Relaxed structures: Im-3m Na(110) on P21/m MoTe2(001)

11 cells of Na(110) on 6 of MoTe2(001), with [1-13] along [010]; the film is strained by +0.8% and −3.2% in the plane and +0.9% along its normal. The learned potential PET-MAD placed the film on the substrate, for up to three pairs of terminations. DFT then relaxed up to 6 Å on each side of the interface, with the rest of the substrate held and the rest of the film rigid, and the same atoms of each slab alone.

The interface (Mo24Na44Te48), relaxed in r2SCAN+rVV10:
116
Lattice="6.9945 0 0 0 18.9923 0 0 0 35.84" pbc="T T F"
Te 0.879 5.041 6.81
Te 4.376 5.041 6.81
Te 0.879 11.372 6.81
Te 4.376 11.372 6.81
Te 0.879 17.703 6.81
Te 4.376 17.703 6.81
Te 2.625 1.897 7.38
Te 6.122 1.897 7.38
Te 2.625 8.228 7.38
Te 6.122 8.228 7.38
Te 2.625 14.559 7.38
Te 6.122 14.559 7.38
Mo 2.627 4.376 8.761
Mo 6.124 4.376 8.761
Mo 2.627 10.707 8.761
Mo 6.124 10.707 8.761
Mo 2.627 17.038 8.761
Mo 6.124 17.038 8.761
Mo 0.874 0.332 8.96
Mo 4.371 0.332 8.96
Mo 0.874 6.663 8.96
Mo 4.371 6.663 8.96
Mo 0.874 12.994 8.96
Mo 4.371 12.994 8.96
Te 0.876 2.803 10.309
Te 4.373 2.803 10.309
Te 0.876 9.134 10.309
Te 4.373 9.134 10.309
Te 0.876 15.465 10.309
Te 4.373 15.465 10.309
Te 2.623 5.999 10.91
Te 6.12 5.999 10.91
Te 2.623 12.33 10.91
Te 6.12 12.33 10.91
Te 2.623 18.66 10.91
Te 6.12 18.66 10.91
Te 2.625 9.619 13.929
Te 6.117 9.615 13.925
Te 2.658 15.993 13.949
Te 6.08 15.99 13.945
Te 2.597 3.292 13.987
Te 6.16 3.292 13.982
Te 0.871 0.09 14.445
Te 4.382 6.405 14.426
Te 4.373 12.771 14.393
Te 0.867 12.852 14.531
Te 4.37 0.205 14.62
Te 0.881 6.526 14.588
Mo 4.383 3.912 15.898
Mo 0.867 10.306 15.863
Mo 4.376 10.294 15.871
Mo 0.865 16.568 15.869
Mo 0.876 4.001 15.959
Mo 2.836 7.972 16.032
Mo 5.926 7.974 16.036
Mo 2.787 14.3 16.016
Mo 5.946 14.314 16.025
Mo 4.375 16.652 15.951
Mo 2.41 1.63 16.077
Mo 6.325 1.631 16.078
Te 2.682 5.535 17.413
Te 6.079 5.535 17.423
Te 2.635 11.855 17.36
Te 6.087 11.865 17.375
Te 2.571 18.155 17.44
Te 6.177 18.155 17.446
Te 4.361 2.167 17.89
Te 0.891 8.554 17.85
Te 0.883 14.842 17.876
Te 0.868 2.392 18.128
Te 4.379 8.743 18.084
Te 4.345 14.955 18.069
Na 4.376 4.517 19.911
Na 0.826 11.008 19.852
Na 0.956 4.795 19.983
Na 4.229 11.257 20.018
Na 0.964 17.102 20.015
Na 4.462 17.262 20.002
Na 6.05 1.244 20.338
Na 6.175 7.556 20.293
Na 6.226 13.951 20.322
Na 2.558 1.131 20.357
Na 2.696 7.772 20.452
Na 2.619 14.067 22.583
Na 0.65 3.591 23.171
Na 4.48 5.59 23.177
Na 5.101 9.039 23.212
Na 1.933 10.598 23.191
Na 3.237 17.621 23.228
Na 0.084 0.127 23.289
Na 3.966 2.113 23.289
Na 1.18 7.045 23.334
Na 5.79 12.339 23.296
Na 6.396 15.815 23.26
Na 1.954 1.127 26.181
Na 5.769 2.853 26.181
Na 2.59 4.58 26.181
Na 6.405 6.306 26.181
Na 3.226 8.033 26.181
Na 0.046 9.759 26.181
Na 3.861 11.486 26.181
Na 0.682 13.213 26.181
Na 4.497 14.939 26.181
Na 1.318 16.666 26.181
Na 5.133 18.392 26.181
Na 0.046 0.267 29.163
Na 3.862 1.994 29.163
Na 0.682 3.72 29.163
Na 4.497 5.447 29.163
Na 1.318 7.174 29.163
Na 5.133 8.9 29.163
Na 1.954 10.627 29.163
Na 5.769 12.353 29.163
Na 2.59 14.08 29.163
Na 6.405 15.806 29.163
Na 3.226 17.533 29.163

The strained slab of Im-3m Na(110) alone (Na44), relaxed in r2SCAN+rVV10:
44
Lattice="6.9945 0 0 0 18.9923 0 0 0 22.4" pbc="T T F"
Na 1.98 1.205 6.726
Na 5.795 2.931 6.726
Na 2.616 4.658 6.726
Na 6.431 6.385 6.726
Na 3.251 8.111 6.726
Na 0.072 9.838 6.726
Na 3.887 11.564 6.726
Na 0.708 13.291 6.726
Na 4.523 15.017 6.726
Na 1.344 16.744 6.726
Na 5.159 18.471 6.726
Na 0.072 0.342 9.711
Na 3.887 2.068 9.711
Na 0.708 3.795 9.711
Na 4.523 5.521 9.711
Na 1.344 7.248 9.711
Na 5.159 8.974 9.711
Na 1.98 10.701 9.711
Na 5.795 12.428 9.711
Na 2.616 14.154 9.711
Na 6.431 15.881 9.711
Na 3.251 17.607 9.711
Na 1.981 1.2 12.692
Na 5.796 2.926 12.692
Na 2.616 4.653 12.692
Na 6.432 6.379 12.692
Na 3.252 8.106 12.692
Na 0.073 9.832 12.692
Na 3.888 11.559 12.692
Na 0.709 13.285 12.692
Na 4.524 15.012 12.692
Na 1.345 16.739 12.692
Na 5.16 18.465 12.692
Na 0.073 0.34 15.674
Na 3.889 2.067 15.674
Na 0.709 3.793 15.674
Na 4.524 5.52 15.674
Na 1.345 7.247 15.674
Na 5.16 8.973 15.674
Na 1.981 10.7 15.674
Na 5.796 12.426 15.674
Na 2.617 14.153 15.674
Na 6.432 15.879 15.674
Na 3.253 17.606 15.674

The interface (Mo24Na44Te48), relaxed in r2SCAN+rVV10:
116
Lattice="6.9945 0 0 0 18.9923 0 0 0 35.84" pbc="T T F"
Te 2.623 3.628 6.809
Te 6.12 3.628 6.809
Te 2.623 9.959 6.809
Te 6.12 9.959 6.809
Te 2.623 16.29 6.809
Te 6.12 16.29 6.809
Te 0.874 0.441 7.382
Te 4.371 0.441 7.382
Te 0.874 6.771 7.382
Te 4.371 6.771 7.382
Te 0.874 13.102 7.382
Te 4.371 13.102 7.382
Mo 0.876 4.297 8.758
Mo 4.373 4.297 8.758
Mo 0.876 10.628 8.758
Mo 4.373 10.628 8.758
Mo 0.876 16.959 8.758
Mo 4.373 16.959 8.758
Mo 2.621 2.01 8.961
Mo 6.118 2.01 8.961
Mo 2.621 8.34 8.961
Mo 6.118 8.34 8.961
Mo 2.621 14.671 8.961
Mo 6.118 14.671 8.961
Te 2.616 5.863 10.308
Te 6.113 5.863 10.308
Te 2.616 12.194 10.308
Te 6.113 12.194 10.308
Te 2.616 18.525 10.308
Te 6.113 18.525 10.308
Te 0.874 2.672 10.911
Te 4.372 2.672 10.911
Te 0.874 9.003 10.911
Te 4.372 9.003 10.911
Te 0.874 15.334 10.911
Te 4.372 15.334 10.911
Te 0.847 0.08 13.904
Te 4.402 0.082 13.9
Te 0.868 12.702 13.917
Te 4.367 12.701 13.911
Te 0.9 6.397 13.96
Te 4.327 6.401 13.951
Te 6.109 3.308 14.396
Te 2.621 9.618 14.409
Te 2.626 15.957 14.36
Te 6.116 15.856 14.49
Te 2.614 3.185 14.558
Te 6.117 9.51 14.578
Mo 2.63 18.447 15.817
Mo 2.622 5.709 15.934
Mo 6.103 5.795 15.871
Mo 2.624 12.103 15.88
Mo 6.108 12.073 15.876
Mo 6.117 18.374 15.868
Mo 0.659 1.74 16.003
Mo 4.564 1.737 16.006
Mo 1.073 8.078 16.039
Mo 4.173 8.077 16.039
Mo 1.041 14.411 15.972
Mo 4.197 14.394 15.98
Te 4.344 16.842 17.341
Te 0.922 16.854 17.33
Te 0.812 4.18 17.387
Te 4.411 4.177 17.398
Te 0.903 10.546 17.408
Te 4.331 10.546 17.413
Te 2.605 1.174 17.828
Te 6.127 13.866 17.829
Te 6.126 7.536 17.86
Te 2.596 13.75 18.027
Te 6.11 0.963 18.054
Te 2.627 7.337 18.089
Na 2.555 4.936 19.946
Na 6.115 5.2 19.887
Na 6.084 11.582 19.879
Na 2.69 17.702 19.855
Na 6.289 17.475 19.965
Na 2.578 11.505 20.074
Na 4.314 2.147 20.28
Na 4.459 8.509 20.303
Na 0.928 8.578 20.332
Na 4.391 14.771 20.278
Na 0.797 1.973 20.416
Na 0.922 14.688 22.57
Na 2.847 6.174 23.133
Na 5.417 0.733 23.197
Na 6.017 4.183 23.151
Na 0.253 11.137 23.17
Na 4.128 12.943 23.228
Na 1.585 18.166 23.167
Na 2.323 2.723 23.301
Na 6.528 7.656 23.274
Na 3.417 9.63 23.273
Na 4.733 16.424 23.255
Na 3.463 0.023 26.151
Na 0.284 1.75 26.151
Na 4.099 3.476 26.151
Na 0.92 5.203 26.151
Na 4.735 6.929 26.151
Na 1.556 8.656 26.151
Na 5.371 10.383 26.151
Na 2.192 12.109 26.151
Na 6.007 13.836 26.151
Na 2.828 15.562 26.151
Na 6.643 17.289 26.151
Na 5.371 0.89 29.133
Na 2.192 2.617 29.133
Na 6.007 4.344 29.133
Na 2.828 6.07 29.133
Na 6.643 7.797 29.133
Na 3.464 9.523 29.133
Na 0.284 11.25 29.133
Na 4.099 12.976 29.133
Na 0.92 14.703 29.133
Na 4.735 16.43 29.133
Na 1.556 18.156 29.133
